Relaxed structures: P63/mmc PtSb(10-10) on Im-3m Fe(110)

1 cell of PtSb(10-10) on 4 of Fe(110), with [1-210] along [1-10]; the film is strained by +3.4% and −2.9% in the plane and −0.1% along its normal. The learned potential PET-MAD placed the film on the substrate, for up to three pairs of terminations. DFT then relaxed up to 6 Å on each side of the interface, with the rest of the substrate held and the rest of the film rigid, and the same atoms of each slab alone.

The interface (24 Fe, 8 Pt and 8 Sb atoms), relaxed in r2SCAN+rVV10:
40
Lattice="-3.2966 2.3311 0 -3.2966 -4.6621 0 0 0 38.4" pbc="T T F"
Fe -2.473 -3.497 6.725
Fe -3.297 -1.166 6.725
Fe -0.824 -1.166 6.725
Fe -1.648 1.165 6.725
Fe -4.121 -2.331 8.743
Fe -1.648 -2.331 8.743
Fe -2.473 0 8.743
Fe 0 0 8.743
Fe -2.473 -3.497 10.762
Fe -3.297 -1.166 10.762
Fe -0.824 -1.166 10.762
Fe -1.648 1.166 10.762
Fe -6.59 -2.329 12.779
Fe -4.12 -2.333 12.771
Fe -4.947 -0.006 12.786
Fe -2.471 -0.001 12.778
Fe -4.929 -3.481 14.775
Fe -5.77 -1.173 14.832
Fe -3.307 -1.187 14.78
Fe -4.116 1.165 14.784
Fe -2.442 0.03 16.648
Fe -4.922 0.017 16.833
Fe -4.155 -2.393 16.881
Fe -3.325 2.278 16.925
Sb -3.075 -0.886 18.896
Pt -5.771 -1.199 19.009
Pt -3.949 1.373 20.022
Sb -4.649 -3.114 20.792
Sb -4.682 0.331 22.289
Pt -3.932 -2.106 23.194
Pt -2.256 0.264 23.512
Sb -6.375 -2.064 24.597
Sb -3.079 -0.899 25.752
Pt -5.549 -0.893 26.963
Pt -3.908 1.427 26.961
Sb -4.727 -3.231 28.136
Sb -4.728 0.266 29.381
Pt -3.92 -2.086 30.438
Pt -2.245 0.284 30.435
Sb -6.374 -2.066 31.695

The strained slab of P63/mmc PtSb(10-10) alone (8 Pt and 8 Sb atoms), relaxed in r2SCAN+rVV10:
16
Lattice="-3.2966 2.3311 0 -3.2966 -4.6621 0 0 0 26.88" pbc="T T F"
Sb -3.02 -0.846 6.955
Pt -5.48 -0.829 8.177
Pt -3.857 1.466 8.176
Sb -4.668 -3.178 9.207
Sb -4.668 0.319 10.508
Pt -3.854 -2.025 11.641
Pt -2.186 0.333 11.641
Sb -6.316 -2.012 12.864
Sb -3.021 -0.846 14.02
Pt -5.49 -0.841 15.23
Pt -3.849 1.48 15.228
Sb -4.669 -3.179 16.403
Sb -4.67 0.318 17.648
Pt -3.861 -2.033 18.705
Pt -2.187 0.337 18.702
Sb -6.315 -2.014 19.962
